Relaxed structures from a DFT study of perovskite SrTiO3 with 1 Y for Ti and 1 Nb for Ti in 8 formula units; lowest arrangement found, stress-free

They can include metastable forms, forms that only their symmetry keeps from distorting, and reference structures, such as a clean host or a free molecule. Many lattices were held, and may come from another functional. Learned potentials proposed many of the starting structures, and made any amorphous part.

A crystal, started in the perovskite structure (1 Nb, 24 O, 8 Sr, 6 Ti and 1 Y atoms), loosely relaxed in PBEsol with the lattice free:
40
Lattice="7.9261 0.0103 -0.0029 0.0103 7.8812 -0.0091 -0.0029 -0.0092 7.9269" pbc="T T T"
O 1.991 2.378 0.016
O 5.981 5.975 -0.009
O 1.998 5.613 0.124
Sr 7.811 7.884 0.055
O 2.017 0.118 1.638
Ti 1.911 1.943 1.841
Ti 5.86 1.984 1.859
O 7.925 1.959 1.944
O 5.993 3.942 1.889
O 3.999 5.87 1.948
Ti 5.876 5.925 1.865
O 5.89 0.021 1.994
O 3.976 2.063 1.959
Ti 1.892 5.801 1.977
O 7.912 5.982 1.963
O 1.918 3.967 2.347
Sr 7.836 0.026 3.752
Sr 7.75 3.939 3.834
Sr 4.063 3.961 3.799
O 1.998 6.388 3.78
Sr 3.995 7.878 3.786
O 5.946 2.007 3.926
O 5.948 5.862 3.904
O 1.961 1.668 3.95
O 2.484 3.802 5.684
Nb 1.915 1.973 5.844
Ti 5.839 2.013 5.837
Ti 5.983 6.034 5.809
O 6.352 7.868 5.832
O 4.013 1.577 5.914
O 0.021 2.277 5.893
O 5.636 3.836 5.948
O 7.786 5.448 5.895
Y 1.964 5.914 5.883
O 4.13 6.217 5.946
O 1.755 0.143 6.414
O 5.953 1.889 7.902
Sr 3.97 3.991 7.865
Sr 7.791 3.962 7.906
Sr 3.947 7.845 7.893

A crystal, started in the perovskite structure (1 Nb, 24 O, 8 Sr, 6 Ti and 1 Y atoms), relaxed in PBEsol with the lattice free:
40
Lattice="7.9199 -0.0033 0.0025 -0.0033 7.922 -0.0048 0.0025 -0.0048 7.9102" pbc="T T T"
Sr 7.8 0.028 0.097
Sr 4.066 0.075 0.118
Sr 3.985 3.988 0.121
Sr 7.837 3.976 0.143
O 1.884 5.488 0.125
O 1.945 7.898 1.599
O 4.03 5.973 1.749
O 0.024 1.985 1.902
O 5.931 3.931 1.919
Ti 1.92 6.065 1.935
O 4.003 1.907 2.007
Ti 5.896 2.03 2.044
Ti 5.87 5.997 2.02
O 5.998 7.915 1.997
Ti 1.922 2.036 2.066
O 0.02 5.916 2.099
O 2.03 3.845 2.258
O 2.276 6.168 3.763
Sr 7.802 0.012 3.904
Sr 4.01 0.059 3.95
O 1.956 1.575 3.895
O 6.045 1.994 3.93
Sr 3.955 4.051 3.937
Sr 7.789 4.065 3.899
O 5.798 5.88 3.883
O 1.779 3.785 5.45
O 7.81 6.166 5.667
O 4.041 2.276 5.84
Y 2.015 5.924 5.927
O 5.684 7.893 5.892
O 0.048 1.605 5.985
Nb 1.938 1.956 5.973
Ti 5.902 2.08 5.986
O 6.326 3.857 5.979
O 4.161 5.485 6.037
Ti 5.944 6.039 6.008
O 2.485 0.105 6.139
O 5.931 1.909 7.896
O 2.045 2.248 7.876
O 6.146 5.983 7.897

A crystal, started in the perovskite structure (1 Nb, 24 O, 8 Sr, 6 Ti and 1 Y atoms), relaxed in r2SCAN+rVV10 with the lattice free:
40
Lattice="7.938 -0.0037 0.005 -0.0037 7.9246 -0.0051 0.0049 -0.0051 7.9292" pbc="T T T"
Sr 7.826 0.013 0.084
Sr 4.08 0.063 0.114
Sr 4.01 3.988 0.116
Sr 7.861 3.98 0.133
O 1.916 5.502 0.13
O 1.952 7.903 1.607
O 4.037 5.974 1.808
O 0.026 1.988 1.924
O 5.945 3.932 1.932
Ti 1.928 6.064 1.939
O 4.016 1.913 2
Ti 5.916 2.022 2.046
Ti 5.891 5.991 2.026
O 6.011 7.917 2.002
Ti 1.932 2.036 2.069
O 0.016 5.916 2.067
O 2.034 3.848 2.263
O 2.214 6.187 3.776
Sr 4.021 0.043 3.95
Sr 7.837 -0.003 3.912
O 1.977 1.587 3.902
O 6.041 1.994 3.939
Sr 3.977 4.035 3.938
Sr 7.819 4.05 3.899
O 5.851 5.889 3.898
O 1.781 3.786 5.472
O 7.826 6.184 5.752
O 4.053 2.277 5.875
Y 2.021 5.923 5.943
O 5.695 7.898 5.909
O 0.051 1.613 5.984
Nb 1.943 1.958 5.991
Ti 5.917 2.077 5.998
O 6.334 3.859 5.987
O 4.17 5.499 6.024
Ti 5.955 6.039 6.017
O 2.479 0.109 6.16
O 5.96 1.915 7.915
O 2.036 2.252 7.895
O 6.111 5.978 7.922

A crystal, started in the perovskite structure (1 Nb, 24 O, 8 Sr, 6 Ti and 1 Y atoms), relaxed in LDA with the lattice free:
40
Lattice="7.8451 0.0022 0.0094 0.0022 7.8235 -0.0118 0.0094 -0.0118 7.8348" pbc="T T T"
Sr 7.728 0.021 0.091
Sr 4.041 0.065 0.124
Sr 3.961 3.931 0.118
Sr 7.765 3.923 0.14
O 1.877 5.397 0.122
O 1.923 7.807 1.564
O 3.985 5.906 1.752
O 0.017 1.969 1.895
O 5.87 3.896 1.907
Ti 1.918 5.975 1.912
O 5.946 0.003 1.996
O 3.957 1.886 1.988
Ti 1.924 2.004 2.033
Ti 5.858 1.992 2.014
Ti 5.83 5.907 1.994
O 0.015 5.838 2.062
O 2.012 3.813 2.249
O 2.239 6.117 3.729
Sr 3.985 0.05 3.908
Sr 7.746 0.006 3.863
O 1.947 1.541 3.86
O 5.983 1.978 3.907
Sr 3.928 3.992 3.89
Sr 7.721 4.004 3.852
O 5.76 5.811 3.862
O 1.758 3.741 5.37
O 7.746 6.122 5.641
O 4.005 2.269 5.798
O 5.624 7.806 5.839
O 0.046 1.573 5.924
Nb 1.935 1.93 5.908
Ti 5.862 2.044 5.917
O 6.287 3.824 5.93
Y 2.005 5.847 5.872
Ti 5.893 5.949 5.937
O 4.127 5.395 5.973
O 2.496 0.1 6.093
O 5.887 1.887 7.835
O 2.02 2.231 7.81
O 6.075 5.91 7.831
